Relaxed structures from a DFT study of CH3NHCH adsorbed on Cu(111)

They can include metastable forms and reference structures, such as a clean host or a free molecule. Learned potentials proposed many of the starting structures, and made any amorphous part.

A slab (C2Cu64H5N), relaxed in rev-vdW-DF2 with the first 32 atoms held:
72
Lattice="10.2041 0 0 -5.102 8.837 0 0 0 25" pbc="T T F"
Cu 1.276 0.736 6
Cu 3.826 0.736 6
Cu 6.378 0.736 6
Cu 8.929 0.736 6
Cu 0 2.946 6
Cu 2.551 2.946 6
Cu 5.102 2.946 6
Cu 7.653 2.946 6
Cu -1.276 5.155 6
Cu 1.275 5.155 6
Cu 3.826 5.155 6
Cu 6.378 5.155 6
Cu -2.551 7.364 6
Cu 0 7.364 6
Cu 2.551 7.364 6
Cu 5.102 7.364 6
Cu 0 0 8.083
Cu 2.551 0 8.083
Cu 5.102 0 8.083
Cu 7.653 0 8.083
Cu -1.276 2.209 8.083
Cu 1.275 2.209 8.083
Cu 3.826 2.209 8.083
Cu 6.378 2.209 8.083
Cu -2.551 4.418 8.083
Cu 0 4.418 8.083
Cu 2.551 4.418 8.083
Cu 5.102 4.418 8.083
Cu -3.827 6.628 8.083
Cu -1.276 6.628 8.083
Cu 1.276 6.628 8.083
Cu 3.826 6.628 8.083
Cu -1.298 3.703 10.14
Cu 1.247 3.691 10.144
Cu 3.793 3.691 10.143
Cu 6.341 3.702 10.139
Cu -0.028 5.911 10.148
Cu 2.52 5.901 10.133
Cu 5.066 5.915 10.145
Cu -3.857 8.125 10.148
Cu -1.305 8.123 10.148
Cu -0.059 1.483 10.186
Cu 2.52 1.488 10.155
Cu 5.1 1.479 10.183
Cu 7.621 1.488 10.154
Cu -2.582 5.916 10.15
Cu 1.246 8.132 10.155
Cu 3.791 8.137 10.161
Cu 2.506 7.312 12.146
Cu 1.226 0.762 12.225
Cu 3.8 0.763 12.224
Cu -0.033 2.982 12.211
Cu 2.515 2.962 12.22
Cu 5.062 2.976 12.203
Cu 7.623 3.032 12.151
Cu -1.309 5.199 12.212
Cu 1.234 5.161 12.212
Cu 3.795 5.162 12.209
Cu 6.334 5.199 12.208
Cu -2.59 7.399 12.218
Cu -0.045 7.386 12.207
Cu 5.071 7.39 12.202
Cu 6.374 0.752 12.343
Cu 8.862 0.787 12.351
C 7.595 0.403 13.957
H 2.617 8.183 14.257
H 8.004 3.088 14.546
H 6.263 2.816 14.846
N 7.501 1.122 15.089
C 7.28 2.549 15.186
H 7.541 0.623 15.977
H 7.415 2.869 16.227

A slab (C2Cu64H5N), relaxed in rev-vdW-DF2 with the first 32 atoms held:
72
Lattice="10.2041 0 0 -5.102 8.837 0 0 0 25" pbc="T T F"
Cu 1.276 0.736 6
Cu 3.826 0.736 6
Cu 6.378 0.736 6
Cu 8.929 0.736 6
Cu 0 2.946 6
Cu 2.551 2.946 6
Cu 5.102 2.946 6
Cu 7.653 2.946 6
Cu -1.276 5.155 6
Cu 1.275 5.155 6
Cu 3.826 5.155 6
Cu 6.378 5.155 6
Cu -2.551 7.364 6
Cu 0 7.364 6
Cu 2.551 7.364 6
Cu 5.102 7.364 6
Cu 0 0 8.083
Cu 2.551 0 8.083
Cu 5.102 0 8.083
Cu 7.653 0 8.083
Cu -1.276 2.209 8.083
Cu 1.275 2.209 8.083
Cu 3.826 2.209 8.083
Cu 6.378 2.209 8.083
Cu -2.551 4.418 8.083
Cu 0 4.418 8.083
Cu 2.551 4.418 8.083
Cu 5.102 4.418 8.083
Cu -3.827 6.628 8.083
Cu -1.276 6.628 8.083
Cu 1.276 6.628 8.083
Cu 3.826 6.628 8.083
Cu 5.069 1.492 10.138
Cu -1.307 3.702 10.145
Cu 6.347 3.706 10.14
Cu -2.586 5.911 10.146
Cu -0.035 5.909 10.143
Cu -1.312 8.114 10.137
Cu -0.029 1.492 10.151
Cu 2.514 1.513 10.172
Cu 7.621 1.492 10.152
Cu 1.259 3.691 10.172
Cu 3.774 3.694 10.172
Cu 2.521 5.907 10.151
Cu 5.068 5.909 10.15
Cu -3.859 8.122 10.15
Cu 1.243 8.119 10.152
Cu 3.794 8.12 10.154
Cu 1.227 0.748 12.21
Cu 3.809 0.729 12.17
Cu 6.339 0.758 12.223
Cu 8.883 0.756 12.219
Cu -0.069 2.963 12.195
Cu 5.095 2.964 12.176
Cu 7.613 2.97 12.218
Cu -1.318 5.179 12.209
Cu 1.224 5.209 12.189
Cu 3.792 5.192 12.211
Cu 6.341 5.179 12.212
Cu -2.591 7.384 12.212
Cu -0.041 7.386 12.219
Cu 2.512 7.394 12.219
Cu 5.063 7.387 12.22
Cu 2.513 2.969 12.349
C 2.514 2.997 14.261
H 4.139 1.883 14.601
H 1.745 3.537 14.84
N 3.379 2.411 15.054
C 3.389 2.425 16.512
H 3.297 1.399 16.897
H 4.332 2.857 16.876
H 2.546 3.027 16.869

A slab (C2Cu64H5N), relaxed in rev-vdW-DF2 with the first 32 atoms held:
72
Lattice="10.2041 0 0 -5.102 8.837 0 0 0 25" pbc="T T F"
Cu 1.276 0.736 6
Cu 3.826 0.736 6
Cu 6.378 0.736 6
Cu 8.929 0.736 6
Cu 0 2.946 6
Cu 2.551 2.946 6
Cu 5.102 2.946 6
Cu 7.653 2.946 6
Cu -1.276 5.155 6
Cu 1.275 5.155 6
Cu 3.826 5.155 6
Cu 6.378 5.155 6
Cu -2.551 7.364 6
Cu 0 7.364 6
Cu 2.551 7.364 6
Cu 5.102 7.364 6
Cu 0 0 8.083
Cu 2.551 0 8.083
Cu 5.102 0 8.083
Cu 7.653 0 8.083
Cu -1.276 2.209 8.083
Cu 1.275 2.209 8.083
Cu 3.826 2.209 8.083
Cu 6.378 2.209 8.083
Cu -2.551 4.418 8.083
Cu 0 4.418 8.083
Cu 2.551 4.418 8.083
Cu 5.102 4.418 8.083
Cu -3.827 6.628 8.083
Cu -1.276 6.628 8.083
Cu 1.276 6.628 8.083
Cu 3.826 6.628 8.083
Cu -0.03 1.492 10.144
Cu 5.063 1.487 10.146
Cu 7.617 1.493 10.147
Cu -1.311 3.706 10.138
Cu 6.344 3.704 10.14
Cu -2.582 5.914 10.146
Cu -0.032 5.906 10.149
Cu 2.514 5.908 10.147
Cu 5.07 5.909 10.145
Cu -3.858 8.116 10.142
Cu 3.793 8.118 10.149
Cu 2.516 1.518 10.184
Cu 1.266 3.69 10.178
Cu 3.78 3.695 10.166
Cu -1.313 8.124 10.152
Cu 1.241 8.118 10.15
Cu 1.218 0.735 12.186
Cu 3.79 0.749 12.22
Cu 6.34 0.753 12.215
Cu 8.879 0.753 12.205
Cu -0.073 2.968 12.174
Cu 5.099 2.958 12.173
Cu 7.612 2.969 12.213
Cu -1.32 5.179 12.212
Cu 1.23 5.192 12.217
Cu 3.793 5.211 12.182
Cu 6.338 5.179 12.207
Cu -2.593 7.383 12.216
Cu -0.044 7.387 12.215
Cu 2.506 7.393 12.217
Cu 5.061 7.388 12.218
Cu 2.5 2.962 12.381
C 2.823 3.208 14.25
H 3.776 3.655 14.573
H 0.062 2.969 14.715
H 0.797 1.343 14.783
C 0.759 2.326 15.282
N 2.085 2.927 15.305
H 2.449 3.146 16.234
H 0.397 2.208 16.311

A slab (C2Cu64H5N), relaxed in rev-vdW-DF2 with the first 32 atoms held:
72
Lattice="10.2041 0 0 -5.102 8.837 0 0 0 25" pbc="T T F"
Cu 1.276 0.736 6
Cu 3.826 0.736 6
Cu 6.378 0.736 6
Cu 8.929 0.736 6
Cu 0 2.946 6
Cu 2.551 2.946 6
Cu 5.102 2.946 6
Cu 7.653 2.946 6
Cu -1.276 5.155 6
Cu 1.275 5.155 6
Cu 3.826 5.155 6
Cu 6.378 5.155 6
Cu -2.551 7.364 6
Cu 0 7.364 6
Cu 2.551 7.364 6
Cu 5.102 7.364 6
Cu 0 0 8.083
Cu 2.551 0 8.083
Cu 5.102 0 8.083
Cu 7.653 0 8.083
Cu -1.276 2.209 8.083
Cu 1.275 2.209 8.083
Cu 3.826 2.209 8.083
Cu 6.378 2.209 8.083
Cu -2.551 4.418 8.083
Cu 0 4.418 8.083
Cu 2.551 4.418 8.083
Cu 5.102 4.418 8.083
Cu -3.827 6.628 8.083
Cu -1.276 6.628 8.083
Cu 1.276 6.628 8.083
Cu 3.826 6.628 8.083
Cu -0.042 1.495 10.131
Cu 7.617 1.491 10.149
Cu -1.302 3.706 10.145
Cu 6.351 3.702 10.14
Cu -2.575 5.909 10.145
Cu 2.518 5.907 10.149
Cu -3.855 8.105 10.136
Cu 1.239 8.115 10.149
Cu 2.522 1.488 10.151
Cu 5.057 1.487 10.158
Cu 1.262 3.684 10.174
Cu 3.789 3.693 10.152
Cu -0.03 5.911 10.153
Cu 5.072 5.909 10.151
Cu 3.79 8.115 10.154
Cu -1.314 8.151 10.193
Cu 1.173 0.72 12.135
Cu 6.349 0.748 12.201
Cu 8.876 0.755 12.222
Cu -0.04 2.958 12.205
Cu 5.108 3.009 12.166
Cu 7.626 2.969 12.21
Cu -1.307 5.175 12.218
Cu 1.237 5.167 12.219
Cu 3.786 5.183 12.212
Cu 6.35 5.184 12.217
Cu -2.604 7.375 12.21
Cu -0.043 7.389 12.224
Cu 2.506 7.378 12.218
Cu 5.051 7.372 12.222
Cu 3.763 0.763 12.346
Cu 2.547 2.955 12.298
C 3.467 1.881 13.96
H 4.329 2.375 14.44
H 1.641 1.241 14.549
N 2.509 1.688 14.871
C 2.491 2.231 16.22
H 1.821 3.104 16.271
H 3.506 2.542 16.494
H 2.137 1.469 16.928

A slab (C2Cu64H5N), relaxed in rev-vdW-DF2 with the first 32 atoms held:
72
Lattice="10.2041 0 0 -5.102 8.837 0 0 0 25" pbc="T T F"
Cu 1.276 0.736 6
Cu 3.826 0.736 6
Cu 6.378 0.736 6
Cu 8.929 0.736 6
Cu 0 2.946 6
Cu 2.551 2.946 6
Cu 5.102 2.946 6
Cu 7.653 2.946 6
Cu -1.276 5.155 6
Cu 1.275 5.155 6
Cu 3.826 5.155 6
Cu 6.378 5.155 6
Cu -2.551 7.364 6
Cu 0 7.364 6
Cu 2.551 7.364 6
Cu 5.102 7.364 6
Cu 0 0 8.083
Cu 2.551 0 8.083
Cu 5.102 0 8.083
Cu 7.653 0 8.083
Cu -1.276 2.209 8.083
Cu 1.275 2.209 8.083
Cu 3.826 2.209 8.083
Cu 6.378 2.209 8.083
Cu -2.551 4.418 8.083
Cu 0 4.418 8.083
Cu 2.551 4.418 8.083
Cu 5.102 4.418 8.083
Cu -3.827 6.628 8.083
Cu -1.276 6.628 8.083
Cu 1.276 6.628 8.083
Cu 3.826 6.628 8.083
Cu -0.032 1.482 10.142
Cu -1.31 3.702 10.146
Cu 1.241 3.703 10.143
Cu 6.342 3.703 10.145
Cu -2.577 5.914 10.146
Cu 5.081 5.916 10.124
Cu -3.852 8.12 10.147
Cu 3.796 8.115 10.148
Cu 2.515 1.511 10.175
Cu 5.068 1.49 10.152
Cu 7.616 1.486 10.153
Cu 3.779 3.696 10.155
Cu -0.008 5.893 10.186
Cu 2.503 5.902 10.16
Cu -1.304 8.119 10.153
Cu 1.242 8.115 10.154
Cu 3.849 5.211 12.141
Cu 1.231 0.747 12.214
Cu 8.874 0.745 12.219
Cu 3.783 0.766 12.22
Cu 6.328 0.757 12.221
Cu -0.089 2.925 12.159
Cu 5.059 2.97 12.207
Cu 7.596 2.964 12.215
Cu -1.331 5.178 12.208
Cu 6.347 5.18 12.215
Cu -2.585 7.391 12.216
Cu -0.036 7.379 12.225
Cu 2.516 7.39 12.207
Cu 5.072 7.393 12.216
Cu 2.474 2.98 12.299
Cu 1.254 5.16 12.347
C 1.563 4.04 13.963
H 0.706 3.534 14.44
H 3.364 4.733 14.565
N 2.503 4.271 14.884
C 2.505 3.772 16.249
H 3.212 2.932 16.348
H 1.497 3.424 16.505
H 2.804 4.571 16.942
